Relaxed point defects in Hf2BN (Cmcm)

Each is one defect in a periodic cell, named by the atoms that it adds and removes. Nearby atoms may have rearranged, and its site needn't be the most stable one. Unless it was free, the lattice is the bulk crystal's, which may come from another functional.

O in place of one N atom (B18Hf36N17O), relaxed in PBEsol:
72
Lattice="0 0 9.4761 4.9609 -9.2512 0 19.8435 -18.5024 0" pbc="T T T"
N 21.502 -24.238 0.79
Hf 21.507 -22.069 0.79
B 18.195 -18.948 0.79
Hf 16.534 -17.169 0.79
N 13.225 -14.987 0.79
Hf 9.922 -12.772 0.79
Hf 13.219 -12.818 0.79
B 6.609 -9.697 0.79
B 9.922 -9.74 0.79
Hf 4.961 -7.911 0.79
Hf 8.27 -7.917 0.79
O 4.961 -5.716 0.79
N 19.843 -22.017 2.368
Hf 16.543 -19.841 2.371
Hf 19.843 -19.837 2.367
B 14.883 -18.06 2.37
B 18.189 -18.041 2.37
Hf 11.623 -14.943 2.406
Hf 14.883 -14.936 2.364
N 11.582 -12.773 2.374
Hf 8.261 -10.589 2.371
B 6.615 -8.789 2.37
Hf 3.26 -5.691 2.406
N 3.301 -3.522 2.374
Hf 21.497 -22.062 3.947
B 18.191 -18.957 3.949
Hf 9.922 -12.82 3.936
Hf 13.229 -12.811 3.947
B 6.613 -9.706 3.949
B 9.922 -9.716 3.948
Hf 4.961 -7.911 3.945
N 4.961 -5.733 3.925
N 21.493 -24.233 3.951
Hf 16.532 -17.17 3.95
N 13.233 -14.982 3.951
Hf 8.273 -7.919 3.95
N 19.843 -22.018 5.528
Hf 16.537 -19.843 5.528
Hf 19.843 -19.836 5.528
B 14.883 -18.054 5.528
B 18.189 -18.044 5.528
Hf 11.567 -14.939 5.528
Hf 14.883 -14.935 5.528
N 11.573 -12.77 5.528
Hf 8.268 -10.592 5.528
B 6.615 -8.792 5.528
Hf 3.315 -5.688 5.528
N 3.309 -3.519 5.528
N 21.493 -24.233 7.104
Hf 21.497 -22.062 7.108
B 18.191 -18.957 7.107
Hf 16.532 -17.17 7.105
N 13.233 -14.982 7.104
Hf 9.922 -12.82 7.119
Hf 13.229 -12.811 7.108
B 6.613 -9.706 7.107
B 9.922 -9.716 7.107
Hf 4.961 -7.911 7.11
Hf 8.273 -7.919 7.105
N 4.961 -5.733 7.131
Hf 11.623 -14.943 8.649
Hf 3.26 -5.691 8.649
N 19.843 -22.017 8.688
Hf 16.543 -19.841 8.685
Hf 19.843 -19.837 8.689
B 14.883 -18.06 8.686
B 18.189 -18.041 8.685
Hf 14.883 -14.936 8.692
N 11.582 -12.773 8.682
Hf 8.261 -10.589 8.685
B 6.615 -8.789 8.685
N 3.301 -3.522 8.682
